Relaxed structures: Cmc21 Rb2Se3(110) on F-43m GaAs(111)A

2 cells of Rb2Se3(110) on 8 of GaAs(111)A, with [001] along [10-1]; the film is strained by +3.7% and +1.4% in the plane and −1.7% along its normal. The learned potential PET-MAD placed the film on the substrate, for up to three pairs of terminations. DFT then relaxed up to 6 Å on each side of the interface, with the rest of the substrate held and the rest of the film rigid, and the same atoms of each slab alone.

The interface (56 As, 56 Ga, 32 Rb and 48 Se atoms), relaxed in r2SCAN+rVV10:
192
Lattice="7.9899 0 0 0 13.8389 0 0 0 61.44" pbc="T T F"
Ga 7.988 0.003 6.955
Ga 3.993 6.923 6.955
As 3.997 2.301 7.82
As 0.002 9.221 7.82
As 7.989 2.205 8.245
As 2.09 5.814 8.24
As 5.909 5.815 8.234
As 3.994 9.125 8.245
As 1.914 12.734 8.234
As 6.084 12.733 8.24
Ga 3.997 0.145 8.902
Ga 2.13 3.381 8.897
Ga 5.86 3.386 8.901
Ga 0.002 7.064 8.902
Ga 1.865 10.306 8.901
Ga 6.125 10.3 8.897
Ga 0.009 -0.001 9.463
Ga 4.004 6.918 9.463
As 1.994 3.462 11.427
As 5.996 3.461 11.43
As 0.001 6.913 11.429
As 2.001 10.381 11.43
As 5.989 10.381 11.427
As 3.996 13.832 11.429
As -0.001 -0.001 11.765
As 3.994 6.918 11.765
Ga 1.998 1.153 12.319
Ga 5.992 1.153 12.319
Ga 0 4.613 12.319
Ga 3.995 4.613 12.319
Ga 1.998 8.073 12.319
Ga 5.992 8.073 12.319
Ga 0 11.532 12.319
Ga 3.995 11.532 12.319
As 1.998 1.153 14.765
As 5.992 1.153 14.765
As 0 4.613 14.765
As 3.995 4.613 14.765
As 1.998 8.073 14.765
As 5.992 8.073 14.765
As 0 11.532 14.765
As 3.995 11.532 14.765
Ga 0 2.307 15.58
Ga 3.995 2.307 15.58
Ga 1.998 5.766 15.58
Ga 5.992 5.766 15.58
Ga 0 9.226 15.58
Ga 3.995 9.226 15.58
Ga 1.998 12.686 15.58
Ga 5.992 12.686 15.58
As 0 2.307 18.027
As 3.995 2.307 18.027
As 1.998 5.766 18.027
As 5.992 5.766 18.027
As 0 9.226 18.027
As 3.995 9.226 18.027
As 1.998 12.686 18.027
As 5.992 12.686 18.027
Ga 0 0 18.842
Ga 3.995 0 18.842
Ga 1.998 3.46 18.842
Ga 5.992 3.46 18.842
Ga 0 6.919 18.842
Ga 3.995 6.919 18.842
Ga 1.998 10.379 18.842
Ga 5.992 10.379 18.842
As 0 0 21.289
As 3.995 0 21.289
As 1.998 3.46 21.289
As 5.992 3.46 21.289
As 0 6.919 21.289
As 3.995 6.919 21.289
As 1.998 10.379 21.289
As 5.992 10.379 21.289
Ga 1.998 1.153 22.104
Ga 5.992 1.153 22.104
Ga 0 4.613 22.104
Ga 3.995 4.613 22.104
Ga 1.998 8.073 22.104
Ga 5.992 8.073 22.104
Ga 0 11.532 22.104
Ga 3.995 11.532 22.104
As 1.987 1.156 24.549
As 6.014 1.161 24.542
As 4.015 4.625 24.549
As 5.989 8.076 24.54
As 7.976 11.53 24.544
As 0.033 4.607 24.564
As 2.005 8.074 24.555
As 3.986 11.537 24.562
Ga 4.006 2.309 25.321
Ga 0.005 2.304 25.447
Ga 2.032 5.776 25.421
Ga 6.025 5.771 25.371
Ga 4.001 9.226 25.401
Ga 7.986 9.222 25.357
Ga 1.965 12.689 25.393
Ga 5.994 12.698 25.389
As 3.975 2.284 27.823
As 5.804 5.888 27.802
As 7.976 9.224 27.847
As 6.209 12.857 27.84
Ga 3.932 13.631 27.771
As 7.972 2.009 27.912
As 2.266 5.867 27.94
As 3.988 8.986 27.872
Ga 2.119 10.454 27.947
As 1.682 12.812 27.909
Ga 1.821 3.508 27.96
Ga 0.031 6.75 27.986
Ga 6.136 3.542 28.27
Ga 5.85 10.504 28.276
Rb 4.489 6.953 30.653
Se 5.581 3.465 30.755
Se 5.562 10.328 30.778
Rb 4.81 0.145 30.931
Se 7.098 4.955 31.882
Se 7.129 11.775 31.901
Rb 2.573 3.846 32.448
Rb 2.569 10.759 32.459
Se 1.799 0.361 32.645
Se 1.723 7.265 32.669
Se 5.76 5.586 33.72
Rb 6.864 2.08 33.783
Rb 6.817 8.935 33.761
Se 5.848 12.459 33.765
Se 3.174 7.955 34.432
Se 3.2 1.042 34.45
Se 1.84 2.603 35.653
Se 1.84 9.522 35.653
Rb 0.595 6.041 35.778
Rb 0.595 12.96 35.778
Rb 4.59 4.604 36.775
Rb 4.59 11.523 36.775
Se 5.844 1.114 36.904
Se 5.844 8.034 36.904
Se 7.204 2.701 38.074
Se 7.204 9.62 38.074
Rb 2.844 1.661 38.776
Rb 2.844 8.581 38.776
Se 1.854 5.035 38.911
Se 1.854 11.954 38.911
Se 5.811 3.419 39.877
Se 5.811 10.339 39.877
Rb 6.838 6.804 40.002
Rb 6.838 13.724 40.002
Se 3.233 5.78 40.718
Se 3.233 12.699 40.718
Se 1.84 0.423 41.877
Se 1.84 7.342 41.877
Rb 0.595 3.861 42.002
Rb 0.595 10.781 42.002
Rb 4.59 2.424 42.999
Rb 4.59 9.344 42.999
Se 5.844 5.854 43.128
Se 5.844 12.774 43.128
Se 7.204 0.521 44.297
Se 7.204 7.441 44.297
Rb 2.844 6.401 45
Rb 2.844 13.32 45
Se 1.854 2.855 45.135
Se 1.854 9.774 45.135
Se 5.811 1.24 46.101
Se 5.811 8.159 46.101
Rb 6.838 4.625 46.226
Rb 6.838 11.544 46.226
Se 3.233 3.6 46.941
Se 3.233 10.52 46.941
Se 1.84 5.163 48.1
Se 1.84 12.082 48.1
Rb 0.595 1.682 48.225
Rb 0.595 8.601 48.225
Rb 4.59 0.244 49.222
Rb 4.59 7.164 49.222
Se 5.844 3.675 49.352
Se 5.844 10.594 49.352
Se 7.202 5.253 50.546
Se 7.202 12.172 50.546
Se 1.826 0.728 51.284
Rb 2.831 4.257 51.283
Se 1.826 7.647 51.284
Rb 2.831 11.176 51.283
Rb 6.699 2.386 52.438
Se 5.838 5.905 52.397
Rb 6.699 9.305 52.438
Se 5.838 12.825 52.397
Se 3.053 1.483 53.184
Se 3.053 8.402 53.184
Rb 0.783 6.176 54.302
Rb 0.783 13.095 54.302
Se 1.504 2.738 54.465
Se 1.504 9.657 54.465

The strained slab of Cmc21 Rb2Se3(110) alone (32 Rb and 48 Se atoms), relaxed in r2SCAN+rVV10:
80
Lattice="7.9899 0 0 0 13.8389 0 0 0 38.4" pbc="T T F"
Se 3.933 5.4 7.281
Se 3.936 12.321 7.278
Rb 3.15 1.975 7.413
Rb 3.149 8.896 7.413
Se 5.437 6.721 8.538
Se 5.438 13.639 8.537
Se 0.215 2.245 9.33
Rb 1.082 5.753 9.257
Se 0.216 9.165 9.33
Rb 1.093 12.677 9.261
Se 4.182 0.522 10.425
Rb 5.204 3.92 10.427
Se 4.182 7.443 10.425
Rb 5.215 10.837 10.428
Se 1.602 2.919 11.156
Se 1.603 9.839 11.156
Se 0.225 4.474 12.35
Se 0.225 11.393 12.35
Rb 6.97 0.993 12.475
Rb 6.97 7.912 12.475
Rb 2.975 6.475 13.472
Rb 2.975 13.395 13.472
Se 4.23 2.986 13.601
Se 4.23 9.905 13.601
Se 5.589 4.572 14.77
Se 5.589 11.492 14.77
Rb 1.23 3.532 15.473
Rb 1.23 10.452 15.473
Se 0.239 6.906 15.608
Se 0.239 13.825 15.608
Se 4.196 5.29 16.574
Se 4.196 12.21 16.574
Rb 5.224 1.756 16.699
Rb 5.224 8.676 16.699
Se 1.619 0.732 17.415
Se 1.619 7.651 17.415
Se 0.225 2.294 18.574
Se 0.225 9.214 18.574
Rb 6.97 5.733 18.699
Rb 6.97 12.652 18.699
Rb 2.975 4.295 19.695
Rb 2.975 11.215 19.695
Se 4.23 0.806 19.825
Se 4.23 7.726 19.825
Se 5.589 2.392 20.994
Se 5.589 9.312 20.994
Rb 1.23 1.353 21.697
Rb 1.23 8.272 21.697
Se 0.239 4.726 21.831
Se 0.239 11.646 21.831
Se 4.196 3.111 22.798
Se 4.196 10.03 22.798
Rb 5.224 6.496 22.923
Rb 5.224 13.416 22.923
Se 1.619 5.471 23.638
Se 1.619 12.391 23.638
Se 0.225 0.115 24.797
Se 0.225 7.034 24.797
Rb 6.97 3.553 24.922
Rb 6.97 10.473 24.922
Rb 2.975 2.116 25.919
Rb 2.975 9.035 25.919
Se 4.23 5.546 26.049
Se 4.23 12.465 26.049
Se 5.587 0.205 27.243
Se 5.587 7.124 27.243
Se 0.212 2.599 27.981
Rb 1.216 6.128 27.98
Se 0.212 9.519 27.981
Rb 1.216 13.047 27.98
Se 4.224 0.857 29.094
Rb 5.084 4.257 29.135
Se 4.224 7.777 29.094
Rb 5.084 11.177 29.135
Se 1.438 3.354 29.881
Se 1.438 10.273 29.881
Rb 7.158 1.127 30.999
Rb 7.158 8.047 30.999
Se 7.88 4.609 31.161
Se 7.88 11.528 31.161

The interface (56 As, 56 Ga, 32 Rb and 48 Se atoms), relaxed in r2SCAN+rVV10:
192
Lattice="7.9899 0 0 0 13.8389 0 0 0 61.44" pbc="T T F"
As 4.051 2.331 6.914
As 7.944 2.33 6.917
As 5.997 5.704 6.912
As 3.949 9.249 6.917
As 0.056 9.25 6.914
As 2.002 12.624 6.912
Ga 0.418 0.232 8.013
Ga 3.59 0.231 8.01
Ga 2.004 2.982 8.01
Ga 5.997 3.459 7.992
Ga 4.413 7.151 8.013
Ga 7.585 7.151 8.01
Ga 5.999 9.901 8.01
Ga 2.002 10.379 7.992
As 2 3.481 10.42
As 5.994 3.458 10.445
As 0.018 6.909 10.423
As 3.98 6.908 10.423
As 1.999 10.378 10.445
As 5.995 10.4 10.42
As 4.013 13.829 10.423
As 7.974 13.827 10.423
Ga 1.998 1.155 11.247
Ga 5.993 1.17 11.243
Ga 4.011 4.605 11.244
Ga 7.975 4.605 11.243
Ga 1.998 8.089 11.243
Ga 5.993 8.075 11.247
Ga 0.016 11.524 11.244
Ga 3.98 11.525 11.243
As 1.998 1.153 13.701
As 5.992 1.153 13.701
As 0 4.613 13.701
As 3.995 4.613 13.701
As 1.998 8.073 13.701
As 5.992 8.073 13.701
As 0 11.532 13.701
As 3.995 11.532 13.701
Ga 0 2.307 14.517
Ga 3.995 2.307 14.517
Ga 1.998 5.766 14.517
Ga 5.992 5.766 14.517
Ga 0 9.226 14.517
Ga 3.995 9.226 14.517
Ga 1.998 12.686 14.517
Ga 5.992 12.686 14.517
As 0 2.307 16.963
As 3.995 2.307 16.963
As 1.998 5.766 16.963
As 5.992 5.766 16.963
As 0 9.226 16.963
As 3.995 9.226 16.963
As 1.998 12.686 16.963
As 5.992 12.686 16.963
Ga 0 0 17.778
Ga 3.995 0 17.778
Ga 1.998 3.46 17.778
Ga 5.992 3.46 17.778
Ga 0 6.919 17.778
Ga 3.995 6.919 17.778
Ga 1.998 10.379 17.778
Ga 5.992 10.379 17.778
As 0 0 20.225
As 3.995 0 20.225
As 1.998 3.46 20.225
As 5.992 3.46 20.225
As 0 6.919 20.225
As 3.995 6.919 20.225
As 1.998 10.379 20.225
As 5.992 10.379 20.225
Ga 1.998 1.153 21.04
Ga 5.992 1.153 21.04
Ga 0 4.613 21.04
Ga 3.995 4.613 21.04
Ga 1.998 8.073 21.04
Ga 5.992 8.073 21.04
Ga 0 11.532 21.04
Ga 3.995 11.532 21.04
As 1.998 1.153 23.487
As 5.992 1.153 23.487
As 0 4.613 23.487
As 3.995 4.613 23.487
As 1.998 8.073 23.487
As 5.992 8.073 23.487
As 0 11.532 23.487
As 3.995 11.532 23.487
Ga 0.005 9.223 24.244
Ga 2.012 12.7 24.168
Ga 1.995 5.769 24.314
Ga 5.991 5.769 24.252
Ga 5.991 12.697 24.251
Ga 3.993 2.299 24.351
Ga 7.982 2.277 24.445
Ga 3.972 9.223 24.423
As 2.07 12.737 26.561
As 5.975 5.733 26.688
As 7.906 9.27 26.679
As 6.028 12.617 26.691
As 3.849 2.45 26.837
As 2.036 5.643 26.779
Ga 4.079 0.098 27.031
As 0.035 2.212 26.973
Ga 0.043 6.912 27.016
As 3.834 9.197 27.02
Ga 5.979 3.418 27.574
Ga 5.9 10.349 27.614
Ga 1.762 10.575 27.622
Ga 0.053 13.612 27.643
Ga 4.012 6.798 27.725
Ga 1.842 3.532 28.235
As 0.597 11.883 29.492
Se 5.778 4.05 29.935
Se 6.608 10.591 29.883
As 4.062 5.764 30.076
Rb 3.121 1.984 30.91
Rb 3.191 9.831 31.016
Se 5.434 7.253 31.461
Se 4.654 13.042 31.613
Rb 0.904 5.717 32.286
Se 0.175 2.299 32.647
Se 0.303 9.165 32.693
Rb 1.13 12.85 32.715
Se 4.147 7.384 33.449
Se 4.167 0.394 33.65
Rb 5.248 3.957 33.67
Rb 5.416 10.813 33.846
Se 1.627 2.957 34.416
Se 1.684 9.864 34.509
Se 0.26 4.521 35.619
Se 0.26 11.441 35.619
Rb 7.005 1.04 35.744
Rb 7.005 7.959 35.744
Rb 3.01 6.522 36.741
Rb 3.01 13.442 36.741
Se 4.264 3.033 36.87
Se 4.264 9.952 36.87
Se 5.624 4.619 38.039
Se 5.624 11.539 38.039
Rb 1.264 3.58 38.742
Rb 1.264 10.499 38.742
Se 0.274 0.034 38.877
Se 0.274 6.953 38.877
Se 4.231 5.338 39.843
Se 4.231 12.257 39.843
Rb 5.258 1.803 39.968
Rb 5.258 8.723 39.968
Se 1.653 0.779 40.684
Se 1.653 7.698 40.684
Se 0.26 2.341 41.843
Se 0.26 9.261 41.843
Rb 7.005 5.78 41.968
Rb 7.005 12.699 41.968
Rb 3.01 4.343 42.965
Rb 3.01 11.262 42.965
Se 4.264 0.853 43.094
Se 4.264 7.773 43.094
Se 5.624 2.44 44.263
Se 5.624 9.359 44.263
Rb 1.264 1.4 44.966
Rb 1.264 8.319 44.966
Se 0.274 4.773 45.101
Se 0.274 11.693 45.101
Se 4.231 3.158 46.067
Se 4.231 10.078 46.067
Rb 5.258 6.543 46.192
Rb 5.258 13.463 46.192
Se 1.653 5.519 46.907
Se 1.653 12.438 46.907
Se 0.26 0.162 48.066
Se 0.26 7.081 48.066
Rb 7.005 3.6 48.192
Rb 7.005 10.52 48.192
Rb 3.01 2.163 49.188
Rb 3.01 9.082 49.188
Se 4.264 5.593 49.318
Se 4.264 12.513 49.318
Se 5.622 0.252 50.512
Se 5.622 7.172 50.512
Se 0.246 2.647 51.25
Rb 1.251 6.175 51.249
Se 0.246 9.566 51.25
Rb 1.251 13.095 51.249
Se 4.258 0.904 52.363
Rb 5.119 4.305 52.404
Se 4.258 7.824 52.363
Rb 5.119 11.224 52.404
Se 1.472 3.401 53.151
Se 1.472 10.321 53.151
Rb 7.192 1.175 54.268
Rb 7.192 8.094 54.268
Se 7.914 4.656 54.431
Se 7.914 11.576 54.431
